Relaxed surfaces of ZnPMo6 (Pm-3)

Miller indices refer to the conventional cell with roughly a = 4.9 Å. A slab's termination, or an adsorbate's site, needn't be the most stable one. Unless it was free, the lattice is the bulk crystal's, which may come from another functional.

A (110) slab (18 Mo, 3 P and 3 Zn atoms), relaxed in r2SCAN with the first 8 atoms held:
24
Lattice="4.8845 0 0 0 6.9077 0 0 0 24.0859" pbc="T T F"
P 2.442 0 10.744
Zn 0 3.454 10.744
Mo 2.442 4.325 11.615
Mo 0 6.052 11.599
Mo 1.232 1.727 12.471
Mo 3.652 1.727 12.471
Mo 0 4.309 13.342
Mo 2.442 6.036 13.326
Zn 0 0.011 7.332
P 2.442 3.327 7.623
Mo 0 2.705 8.076
Mo 2.442 0.758 8.215
Mo 1.227 5.162 9.054
Mo 3.657 5.162 9.054
Mo 0 0.93 9.808
Mo 2.442 2.483 9.924
Zn 0 0.027 14.142
P 2.442 3.422 14.123
Mo 2.442 0.889 15.182
Mo 0 2.534 15.227
Mo 1.226 5.179 15.764
Mo 3.658 5.179 15.764
Mo 2.442 2.82 16.599
Mo 0 0.678 16.695

A (110) slab (36 Mo, 6 P and 6 Zn atoms), relaxed in r2SCAN with the first 20 atoms held:
48
Lattice="4.8845 0 0 0 13.8154 0 0 0 24.9415" pbc="T T F"
P 2.442 0 10.744
Zn 0 3.454 10.744
P 2.442 6.908 10.744
Zn 0 10.362 10.744
Mo 2.442 4.325 11.615
Mo 0 6.052 11.599
Mo 2.442 11.233 11.615
Mo 0 12.96 11.599
Mo 1.232 1.727 12.471
Mo 3.652 1.727 12.471
Mo 1.232 8.635 12.471
Mo 3.652 8.635 12.471
Mo 0 4.309 13.342
Mo 2.442 6.036 13.326
Mo 0 11.217 13.342
Mo 2.442 12.944 13.326
Zn 0 0 14.198
P 2.442 3.454 14.198
Zn 0 6.908 14.198
P 2.442 10.362 14.198
Zn 0 13.805 7.334
P 2.442 3.331 7.592
Mo 0 2.729 8.082
Mo 2.442 0.751 8.201
Mo 0 9.572 8.209
Mo 2.442 7.616 8.341
Mo 1.254 5.111 9.075
Mo 3.63 5.111 9.075
Mo 1.206 12.136 9.118
Mo 3.678 12.136 9.118
Mo 0 7.779 9.724
Mo 0 0.952 9.809
Mo 2.442 9.51 9.751
Mo 2.442 2.474 9.896
Mo 2.442 7.861 15.032
Mo 0 2.549 15.088
Mo 2.442 0.888 15.204
Mo 0 9.442 15.273
Mo 1.23 12.059 15.795
Mo 3.654 12.059 15.795
Mo 1.23 5.198 15.861
Mo 3.655 5.198 15.861
Mo 0 0.848 16.732
Mo 2.442 2.744 16.7
Mo 2.442 9.59 16.663
Mo 0 7.525 16.841
P 2.442 7.016 17.37
Zn 0 3.429 17.64

A (100) slab (18 Mo, 3 P and 3 Zn atoms), relaxed in r2SCAN with the first 8 atoms held:
24
Lattice="4.8845 0 0 0 4.8845 0 0 0 28.0234" pbc="T T F"
Mo 1.232 0 12.174
Mo 3.652 0 12.174
P 2.442 2.442 12.174
Mo 0 2.442 13.385
Zn 0 0 14.617
Mo 2.442 1.232 14.617
Mo 2.442 3.652 14.617
Mo 0 2.442 15.849
Mo 1.281 0 7.468
Mo 3.603 0 7.468
P 2.442 2.442 7.466
Mo 0 2.442 8.283
Zn 0 0 9.776
Mo 2.442 1.233 9.78
Mo 2.442 3.652 9.78
Mo 0 2.442 10.873
P 2.442 2.442 17.041
Mo 1.22 0 17.073
Mo 3.665 0 17.073
Mo 0 2.442 18.332
Mo 2.442 1.222 19.412
Mo 2.442 3.662 19.412
Zn 0 0 19.665
Mo 0 2.442 20.619

A (211) slab (36 Mo, 6 P and 6 Zn atoms), relaxed in r2SCAN:
48
Lattice="6.9077 0 0 0 8.4602 0 0 0 25.5565" pbc="T T F"
Mo 4.545 7.829 7.503
Mo 2.496 3.668 7.565
Zn 6.799 2.773 7.706
Mo 1.744 0.568 7.792
Mo 5.006 4.922 7.829
P 0.071 7.023 7.927
Mo 2.702 6.519 8.284
Mo 4.139 2.174 8.364
Mo 0.921 4.942 9.231
Mo 5.974 0.711 9.279
Mo 1.64 2.05 9.728
P 3.429 4.236 9.84
Mo 5.175 6.281 9.764
Zn 3.435 0.018 9.861
Mo 6.092 3.516 10.281
Mo 0.815 7.794 10.321
Mo 4.3 2.165 11.25
Mo 2.591 6.339 11.267
P 6.888 1.406 11.778
Mo 1.72 3.503 11.778
Zn 0.008 5.626 11.769
Mo 5.172 7.742 11.824
Mo 2.557 0.738 12.285
Mo 4.311 4.948 12.283
Mo 6.05 3.512 13.274
Mo 0.897 7.722 13.272
Mo 5.189 0.718 13.732
Zn 3.446 2.834 13.788
Mo 1.734 4.957 13.778
P 3.474 7.054 13.778
Mo 0.862 2.121 14.289
Mo 6.062 6.295 14.307
Mo 2.639 0.666 15.236
Mo 4.269 4.944 15.276
P 0.025 4.224 15.717
Zn 0.019 8.442 15.695
Mo 5.187 2.179 15.793
Mo 1.814 6.41 15.828
Mo 2.533 3.519 16.325
Mo 4.387 7.749 16.277
Mo 6.222 6.286 17.192
Mo 0.752 1.941 17.273
P 3.383 1.437 17.629
Mo 5.356 3.538 17.727
Mo 1.71 7.893 17.764
Zn 3.563 5.687 17.851
Mo 0.957 4.792 17.992
Mo 5.817 0.631 18.053

A (201) slab (60 Mo, 10 P and 10 Zn atoms), relaxed in r2SCAN:
80
Lattice="4.8845 0 0 0 21.844 0 0 0 25.502" pbc="T T F"
P 2.442 1.134 7.634
Mo 2.442 7.406 8.063
Zn 0 8.764 8.105
Mo 2.442 18.234 8.064
Zn 0 19.674 8.164
Mo 0 0.712 8.271
Mo 0 11.616 8.393
Mo 0 6.02 8.513
Mo 1.228 14.285 8.538
Mo 3.656 14.285 8.538
Mo 0 16.979 8.474
Mo 1.237 3.243 8.555
Mo 3.648 3.243 8.555
Mo 2.442 20.658 8.94
Mo 2.442 9.688 8.973
P 2.442 5.379 9.397
P 2.442 16.331 9.514
Mo 2.442 12.013 9.851
Mo 2.442 1.025 10.119
Mo 0 10.357 10.424
Mo 0 21.286 10.418
Mo 1.209 7.626 10.543
Mo 3.675 7.626 10.543
Zn 0 2.143 10.639
Mo 0 4.92 10.617
Zn 0 13.102 10.594
Mo 0 15.865 10.598
Mo 1.211 18.574 10.557
Mo 3.673 18.574 10.557
Mo 2.442 14.157 11.135
Mo 2.442 3.268 11.155
P 2.442 9.844 11.604
P 2.442 20.749 11.631
Mo 2.442 5.444 12.209
Mo 2.442 16.357 12.203
Mo 0 9.321 12.673
Mo 1.23 11.994 12.701
Mo 3.655 11.994 12.701
Mo 0 20.251 12.692
Mo 1.23 1.113 12.801
Mo 3.655 1.113 12.801
Mo 0 3.785 12.829
Zn 0 6.553 12.751
Mo 0 14.699 12.81
Zn 0 17.475 12.751
Mo 2.442 7.663 13.294
Mo 2.442 18.593 13.299
P 2.442 3.262 13.898
P 2.442 14.202 13.871
Mo 2.442 9.839 14.347
Mo 2.442 20.794 14.367
Zn 0 0.004 14.908
Mo 0 8.187 14.885
Zn 0 10.963 14.863
Mo 1.211 16.377 14.945
Mo 3.673 16.377 14.945
Mo 0 19.085 14.904
Mo 1.209 5.481 14.959
Mo 3.675 5.481 14.959
Mo 0 2.749 15.078
Mo 0 13.665 15.084
Mo 2.442 12.081 15.383
Mo 2.442 1.094 15.651
P 2.442 18.62 15.988
P 2.442 7.728 16.105
Mo 2.442 3.418 16.529
Mo 2.442 14.293 16.562
Mo 1.237 9.863 16.948
Mo 3.648 9.863 16.948
Mo 0 7.087 16.989
Mo 0 17.972 17.028
Mo 1.228 20.666 16.964
Mo 3.656 20.666 16.964
Mo 0 1.491 17.109
Mo 0 12.394 17.231
Zn 0 15.276 17.338
Zn 0 4.343 17.397
Mo 2.442 5.701 17.439
Mo 2.442 16.717 17.438
P 2.442 11.972 17.868

A (111) slab (48 Mo, 8 P and 8 Zn atoms), relaxed in r2SCAN:
64
Lattice="6.9077 0 0 0 11.9645 0 0 0 25.8602" pbc="T T F"
Zn 6.9 11.949 7.312
Mo 6.272 6.422 8.147
Mo 5.833 9.359 8.146
Mo 2.768 0.274 8.178
Mo 5.228 2.221 8.161
Mo 2.361 3.394 8.173
Mo 1.724 8.236 8.165
P 6.856 4.031 8.796
P 3.503 9.921 8.825
Mo 5.172 0.091 9.339
Mo 0.97 1.469 9.32
Mo 4.199 4.451 9.3
Mo 1.746 6.123 9.318
Mo 4.401 7.376 9.319
Mo 0.77 10.407 9.354
Zn 3.456 1.995 10.165
Zn 6.903 7.979 10.196
Mo 6.056 2.466 10.796
Mo 1.72 4.019 10.784
Mo 6.004 5.476 10.806
Mo 2.627 8.462 10.817
Mo 5.198 10.001 10.836
Mo 2.571 11.456 10.81
P 0.014 0.006 11.436
P 3.439 5.981 11.458
Mo 4.313 0.498 12.247
Mo 1.73 2 12.237
Mo 4.319 3.487 12.229
Mo 0.853 6.483 12.24
Mo 5.185 7.983 12.251
Mo 0.869 9.462 12.26
Zn 0.001 3.987 12.914
Zn 3.453 9.971 12.946
Mo 6.049 1.496 13.613
Mo 2.584 4.497 13.6
Mo 5.176 5.975 13.609
Mo 2.6 7.475 13.62
Mo 6.042 10.471 13.631
Mo 1.724 11.959 13.623
P 3.44 1.988 14.424
P 0.015 7.978 14.402
Mo 5.164 3.957 15.024
Mo 0.827 5.497 15.043
Mo 0.883 2.503 15.05
Mo 4.357 8.482 15.055
Mo 1.734 9.94 15.076
Mo 4.305 11.492 15.064
Zn 6.905 -0.001 15.695
Zn 3.459 5.98 15.664
Mo 2.484 0.525 16.54
Mo 5.19 1.903 16.521
Mo 2.684 3.552 16.506
Mo 5.96 6.582 16.542
Mo 1.708 7.836 16.542
Mo 6.163 9.507 16.561
P 6.858 4.037 17.035
P 3.505 9.928 17.064
Mo 0.686 1.72 17.682
Mo 4.528 4.599 17.714
Mo 1.73 5.722 17.695
Mo 4.09 7.536 17.713
Mo 1.092 10.565 17.688
Mo 5.134 11.738 17.699
Zn 3.462 2.009 18.548

A (210) slab (30 Mo, 5 P and 5 Zn atoms), relaxed in r2SCAN with the first 16 atoms held:
40
Lattice="4.8845 0 0 0 10.922 0 0 0 24.9707" pbc="T T F"
Zn 0 8.738 10.576
Mo 0 2.175 11.128
P 2.442 1.092 11.669
Mo 2.442 3.818 11.659
Mo 1.232 6.553 11.669
Mo 3.652 6.553 11.669
Mo 2.442 9.289 11.679
Mo 0 0.01 12.21
Zn 0 4.369 12.761
Mo 0 8.728 13.312
Mo 2.442 10.371 13.843
Mo 1.232 2.184 13.853
Mo 3.652 2.184 13.853
Mo 2.442 4.92 13.863
P 2.442 7.645 13.853
Mo 0 6.563 14.394
Mo 2.442 6.985 7.394
P 2.442 9.668 7.368
Mo 2.442 1.297 7.474
Mo 1.219 4.421 7.542
Mo 3.665 4.421 7.542
Mo 0 8.995 7.868
Zn 0 2.105 8.251
Mo 0 6.688 8.755
Mo 2.442 2.642 9.465
P 2.442 5.456 9.549
Mo 2.442 8.165 9.456
Mo 1.225 10.884 9.506
Mo 3.659 10.884 9.506
Mo 0 4.416 10.032
Zn 0 0 14.849
Mo 0 4.366 15.516
Mo 1.234 8.759 15.908
Mo 3.651 8.759 15.908
P 2.442 3.234 15.968
Mo 2.442 6.065 15.978
Mo 2.442 0.593 16.152
Mo 0 1.979 16.55
Zn 0 6.635 17.074
Mo 0 10.804 17.437

A (221) slab (84 Mo, 14 P and 14 Zn atoms), relaxed in r2SCAN:
112
Lattice="10.922 0 0 -4.3688 13.1064 0 0 0 25.9918" pbc="T T F"
Mo 7.745 5.525 7.523
Mo 5.43 12.076 7.456
P 1.058 0.236 7.603
Mo 7.451 0.686 7.971
Mo 5.274 7.246 7.989
Zn 2.208 4.377 8.056
Zn -0.004 10.909 8.061
Mo 5.187 4.224 8.212
Mo -2.767 10.749 8.203
Mo 2.938 10.774 8.198
Mo -0.523 4.152 8.254
Mo 9.685 1.356 8.56
Mo 7.458 8.004 8.613
Mo 7.681 3.557 8.844
Mo 5.428 10.104 8.822
Mo 3.263 0.33 8.86
Mo 1.138 6.816 8.932
P 5.421 1.815 9.041
P 3.24 8.392 9.038
Mo 1.02 2.158 9.371
Mo -1.185 8.73 9.409
Mo -1.578 5.82 9.636
Mo 3.876 5.743 9.666
Mo 1.665 12.307 9.667
Zn 6.567 5.823 9.85
Mo -3.802 12.268 9.776
Zn 4.358 12.355 9.853
Mo 3.225 2.888 10.143
Mo 1.016 9.446 10.111
Mo 1.132 4.971 10.497
Mo -1.076 11.547 10.468
Mo 7.642 1.673 10.556
P 9.807 3.285 10.572
Mo 5.445 8.237 10.566
P 7.626 9.817 10.587
Mo 5.445 3.623 10.968
Mo 3.232 10.181 10.989
Mo 2.741 7.256 11.341
Zn 2.181 0.718 11.37
Mo 4.93 0.691 11.359
Mo 10.367 0.73 11.399
Zn 0 7.28 11.371
Mo 8.203 7.254 11.4
Mo 7.664 4.358 11.789
Mo 5.464 10.903 11.804
P 3.269 4.749 12.138
P 1.059 11.283 12.133
Mo 1.083 3.1 12.167
Mo 5.461 6.376 12.205
Mo -1.111 9.663 12.163
Mo 3.271 12.936 12.211
Mo -1.083 5.086 12.574
Mo -3.285 11.647 12.609
Mo 3.812 2.201 12.978
Zn 6.553 2.184 12.996
Mo 9.294 2.168 13.014
Zn 4.369 8.738 12.996
Mo 7.112 8.718 13.002
Mo 1.625 8.757 12.99
Mo 1.101 5.828 13.383
Mo -1.102 12.39 13.418
Mo 1.102 1.268 13.825
Mo 5.467 4.539 13.781
Mo -1.073 7.812 13.829
Mo 3.277 11.099 13.787
P 7.679 6.192 13.859
P 5.469 12.726 13.854
Mo 5.443 0.011 14.202
Mo 3.274 6.573 14.187
Mo 2.74 3.639 14.593
Zn 0.003 3.651 14.622
Mo 8.176 3.678 14.633
Zn -2.184 10.195 14.621
Mo 0.534 10.221 14.592
Mo 5.997 10.219 14.651
Mo 7.661 0.745 15.024
Mo 5.506 7.294 15.003
P 3.299 1.084 15.42
Mo 5.465 2.696 15.436
P 1.112 7.658 15.405
Mo 3.293 9.238 15.426
Mo -1.108 5.929 15.524
Mo -3.317 12.504 15.495
Mo 9.882 1.481 15.849
Mo 7.722 8.03 15.881
Zn 4.38 5.12 16.139
Zn 2.171 11.652 16.142
Mo 1.618 5.208 16.215
Mo 7.073 5.168 16.324
Mo 4.862 11.732 16.325
Mo -0.606 11.655 16.356
Mo 1.164 2.211 16.621
Mo -0.999 8.745 16.583
P 7.686 2.554 16.951
P 5.497 9.083 16.954
Mo 5.425 0.812 17.148
Mo -1.079 4.039 17.132
Mo -3.322 10.66 17.06
Mo 3.31 7.371 17.169
Mo 3.421 3.013 17.432
Mo 1.279 9.471 17.379
Mo 2.707 0.217 17.738
Mo 7.919 0.145 17.78
Mo 0.583 6.726 17.789
Mo 5.799 6.702 17.793
Zn -2.18 6.566 17.931
Zn 6.53 13.098 17.936
Mo 5.656 3.683 18.021
Mo 3.464 10.23 18.003
P 1.126 4.133 18.388
Mo 3.308 5.399 18.536
Mo 0.992 11.95 18.469

A (312) slab (48 Mo, 8 P and 8 Zn atoms), relaxed in r2SCAN with the first 24 atoms held:
64
Lattice="8.4602 0 0 -2.8201 10.5517 0 0 0 24.7119" pbc="T T F"
Mo 3.519 2.081 10.889
Mo -0.699 9.988 10.895
Mo 7.762 0.384 11.206
Mo 6.339 5.646 11.218
P 1.41 8.291 11.212
Zn 5.64 8.291 11.212
Mo 2.121 3.948 11.536
Mo 3.519 6.593 11.53
Mo -0.699 3.205 12.2
Mo 0.699 5.85 12.194
P 1.41 1.507 12.518
Zn 5.64 1.507 12.518
Mo 4.941 4.152 12.512
Mo 3.519 9.414 12.524
Mo -0.699 7.717 12.841
Mo 0.699 10.362 12.835
Mo 4.941 6.973 13.506
Mo -2.121 9.618 13.5
Mo 3.519 2.631 13.829
P -1.41 5.276 13.823
Zn 2.82 5.276 13.823
Mo 2.121 7.921 13.817
Mo 7.762 0.934 14.146
Mo 0.699 3.578 14.141
Zn 2.787 7.558 7.266
Mo 3.687 4.993 7.563
Mo 0.622 5.812 7.643
P -1.343 7.436 7.639
Mo 2.354 10.369 7.578
Mo -0.648 3.023 7.83
Mo 4.878 2.465 8.27
Mo 6.474 4.938 8.295
Zn 2.734 0.78 8.446
Mo 2.182 3.565 8.642
Mo 0.795 8.765 8.61
P 7.139 0.706 8.741
Mo -2.237 9.516 8.871
Mo 4.985 6.9 8.994
Mo 2.035 6.273 9.536
Mo 3.558 8.821 9.605
Mo 0.726 1.901 9.908
Zn 0.003 4.521 9.956
P 4.228 4.527 9.964
Mo -0.649 7.191 9.993
Mo 4.931 0.202 10.228
Mo 6.285 2.813 10.211
Mo 4.935 0.237 14.805
Mo 6.346 2.828 14.884
Zn -0.022 9.034 15.046
Mo 2.052 1.069 15.139
Mo 0.686 6.357 15.242
P 4.227 8.979 15.161
Mo 4.9 4.793 15.411
Mo 6.38 7.356 15.561
Mo 3.474 6.682 15.992
Mo 2.254 3.978 16.078
P 4.228 2.371 16.321
Mo -0.859 4.855 16.286
Mo -2.262 9.98 16.332
Zn 0.108 2.294 16.536
Mo 6.532 0.504 16.563
Mo 2.021 8.641 16.644
Mo 3.494 0.025 17.083
Mo -0.409 7.68 17.252

A (321) slab (48 Mo, 8 P and 8 Zn atoms), relaxed in r2SCAN with the first 24 atoms held:
64
Lattice="8.4602 0 0 2.8201 10.5517 0 0 0 25.0353" pbc="T T F"
Mo 7.762 4.719 10.883
Mo 6.339 7.35 10.877
Mo 2.121 1.124 11.206
Mo 3.519 6.413 11.218
P 4.23 9.044 11.212
Zn 8.46 9.044 11.212
Mo 7.762 0.187 11.547
Mo 6.339 2.818 11.542
Mo 4.941 0.951 12.188
Mo 3.519 3.582 12.182
Mo 9.159 2.645 12.524
P 1.41 5.276 12.518
Zn 5.64 5.276 12.518
Mo 2.121 7.907 12.512
Mo 6.339 9.601 12.847
Mo 7.762 6.97 12.853
Mo 4.941 7.734 13.494
Mo 3.519 10.365 13.488
Zn 2.82 1.507 13.823
P 7.05 1.507 13.823
Mo 7.762 4.138 13.817
Mo 9.159 9.428 13.829
Mo 4.941 3.201 14.158
Mo 3.519 5.833 14.152
Mo 7.828 1.666 7.527
Mo 4.812 1.113 7.751
Mo 3.597 3.634 7.953
Mo 8.966 4.27 8.277
Mo 2.14 1.849 8.417
Zn 2.73 6.121 8.52
Mo 6.463 3.262 8.586
P 7.018 5.982 8.697
Mo 7.816 8.49 8.663
Mo 4.891 7.803 9.022
Mo 3.614 10.406 9.069
Mo 6.325 0.54 9.474
Mo 10.612 8.56 9.66
Mo 6.398 10.09 9.745
Mo 4.931 4.879 9.858
P 4.233 2.247 9.998
Zn 8.468 2.261 9.998
Mo 2.064 4.042 10.213
Mo 9.151 6.642 10.231
Mo 2.13 3.925 14.792
Mo 9.221 6.508 14.818
Zn 2.805 8.287 15.058
P 7.065 8.277 15.058
Mo 4.874 0.45 15.174
Mo 6.344 5.675 15.188
Mo 0.687 2.015 15.405
Mo 5.038 9.919 15.444
Mo 6.372 2.747 16.041
Mo 7.735 0.136 16.068
P 4.254 4.539 16.308
Mo 3.435 2.013 16.466
Zn 8.506 4.456 16.481
Mo 4.763 7.254 16.483
Mo 9.112 8.713 16.644
Mo 2.276 6.243 16.761
Mo 7.629 6.948 17.144
P 1.531 0.662 17.443
Mo 6.385 9.376 17.356
Mo 3.408 8.881 17.57
Zn 5.597 0.651 17.695
